Relaxed structures from a DFT study of the aqueous cleavage of the Ge-Ge bond of Ge(GeH3)(OH)2-GeH3 (a cluster model of germanium) by HF with H3O⁺; 3 further explicit waters, its parts already together

They can include metastable forms and fragments. Learned potentials proposed many of the starting structures.

The reactants' complex (1 F, 3 Ge, 18 H and 6 O atoms, charge +1, singlet), relaxed in B3LYP-D4 in a continuum of water:
28
pbc="F F F"
O 0.571 1.124 -0.178
Ge -1.257 0.929 0.021
O -1.428 -0.802 0.652
Ge -2.118 0.885 -2.265
Ge -1.933 2.446 1.816
F 1.775 0.514 -2.141
O 1.919 0.59 2.118
O 0.288 -2.516 -0.181
O 0.763 -1.928 -2.629
O 2.412 -1.936 1.129
H 1.085 0.987 0.659
H 1.152 -1.025 -2.563
H -3.594 1.313 -2.241
H -1.99 -0.547 -2.811
H -1.292 1.863 -3.115
H -1.125 2.08 3.074
H -1.621 3.887 1.379
H -3.438 2.279 2.078
H -1.454 -0.842 1.622
H 1.249 0.78 -1.276
H 1.345 0.666 2.898
H 2.698 1.132 2.321
H -0.418 -1.848 0.148
H 1.149 -2.311 0.346
H -0.078 -1.805 -3.098
H 0.468 -2.301 -1.172
H 2.272 -1.059 1.561
H 2.6 -2.558 1.849

The products' complex (1 F, 3 Ge, 18 H and 6 O atoms, charge +1, singlet), relaxed in B3LYP-D4 in a continuum of water:
28
pbc="F F F"
O 0.875 1.453 1.041
Ge 1.357 1.27 -0.67
O -0.19 0.988 -1.578
Ge 3.262 -0.207 -1.074
Ge 0.021 -2.793 -1.389
F 1.672 2.965 -1.165
O -1.493 2.867 1.453
O -2.28 -1.124 1.251
O -2.341 0.964 -0.148
O 0.153 -0.862 2.365
H 0.475 -0.053 1.898
H -0.121 0.271 -2.231
H 3.428 -1.035 0.203
H 2.887 -1.06 -2.288
H 4.46 0.709 -1.343
H -0.216 -1.905 -2.624
H -1.332 -3.32 -0.875
H 0.703 -1.969 -0.288
H 0.081 2.022 1.18
H -2.282 -1.914 0.687
H -1.815 2.885 2.369
H -1.574 3.779 1.129
H -1.378 -1.103 1.679
H -2.336 0.078 0.419
H -1.529 0.928 -0.762
H -2.139 1.719 0.49
H 0.733 -1.573 2.052
H 0.919 -3.98 -1.781

An intermediate (1 F, 3 Ge, 18 H and 6 O atoms, charge +1, singlet), relaxed in B3LYP-D4 in a continuum of water:
28
pbc="F F F"
O 1.694 1.75 0.535
Ge -0.401 1.18 0.457
O -2.361 0.398 0.508
Ge -1.034 3.134 1.793
Ge -0.156 0.747 -1.944
F 0.074 -0.22 1.526
O -2.65 -1.983 -0.458
O 3.313 -0.152 -0.291
O -0.338 -2.983 -1.461
O 1.566 -2.179 0.373
H 1.993 2.047 1.41
H -2.775 0.393 1.388
H -1.45 4.242 0.814
H 0.187 3.561 2.622
H -2.21 2.727 2.694
H 0.228 2.092 -2.58
H 0.958 -0.286 -2.149
H -1.496 0.243 -2.494
H 1.02 -1.57 0.914
H -3.295 -1.994 -1.182
H -2.476 -0.54 0.123
H -1.808 -2.34 -0.85
H 4.131 -0.207 0.227
H 2.348 1.038 0.237
H -0.118 -2.525 -2.287
H 0.384 -2.729 -0.836
H 2.806 -0.97 -0.069
H 1.865 -2.873 0.981

An intermediate (1 F, 3 Ge, 18 H and 6 O atoms, charge +1, singlet), relaxed in B3LYP-D4 in a continuum of water:
28
pbc="F F F"
O -0.871 -1.08 1.157
Ge -0.675 -1.71 -0.534
O -0.195 -0.243 -1.448
Ge -2.413 -3.213 -1.373
Ge -2.148 2.301 -0.902
F 0.932 -2.523 -0.452
O 1.023 2.524 0.896
O 2.872 -0.928 0.705
O 2.005 0.921 -0.946
O 1.053 0.248 2.186
H -1.315 -1.702 1.759
H -0.881 0.513 -1.358
H -3.661 -2.338 -1.521
H -2.568 -4.302 -0.308
H -1.891 -3.748 -2.709
H -2.609 3.486 -1.864
H -3.494 2.26 -0.048
H -1.394 3.284 0.13
H 1.715 1.649 -0.311
H 1.847 -0.204 1.758
H 0.126 2.827 0.622
H 1.482 3.301 1.256
H 3.775 -1.202 0.93
H 2.406 -1.713 0.349
H 2.509 0.257 -0.38
H 1.122 0.43 -1.201
H 0.239 -0.271 1.827
H 1.01 1.176 1.781

An intermediate (1 F, 3 Ge, 18 H and 6 O atoms, charge +1, singlet), relaxed in B3LYP-D4 in a continuum of water:
28
pbc="F F F"
O -1.671 0.242 -0.05
Ge -0.303 1.372 0.481
O -0.017 1.492 -1.967
Ge -0.941 3.723 0.25
Ge 1.94 0.388 0.426
F -0.681 1.086 2.304
O 0.808 -1.063 -2.755
O 0.071 -3.173 0.964
O 0.006 -1.455 3.057
O -0.951 -1.976 -1.027
H -2.301 0.111 0.679
H 0.259 0.62 -2.332
H -1.964 3.837 -0.894
H -1.558 4.212 1.572
H 0.318 4.539 -0.083
H 2.514 0.47 1.851
H 2.808 1.21 -0.54
H 1.874 -1.074 -0.036
H -0.866 1.689 -2.393
H 0.733 -1.347 -3.68
H -1.284 -1.077 -0.629
H 1.736 -1.211 -2.507
H -0.462 -3.937 1.234
H 0.048 -2.543 1.735
H -0.245 -0.535 2.821
H 0.887 -1.376 3.456
H -0.241 -1.729 -1.697
H -0.516 -2.494 -0.24
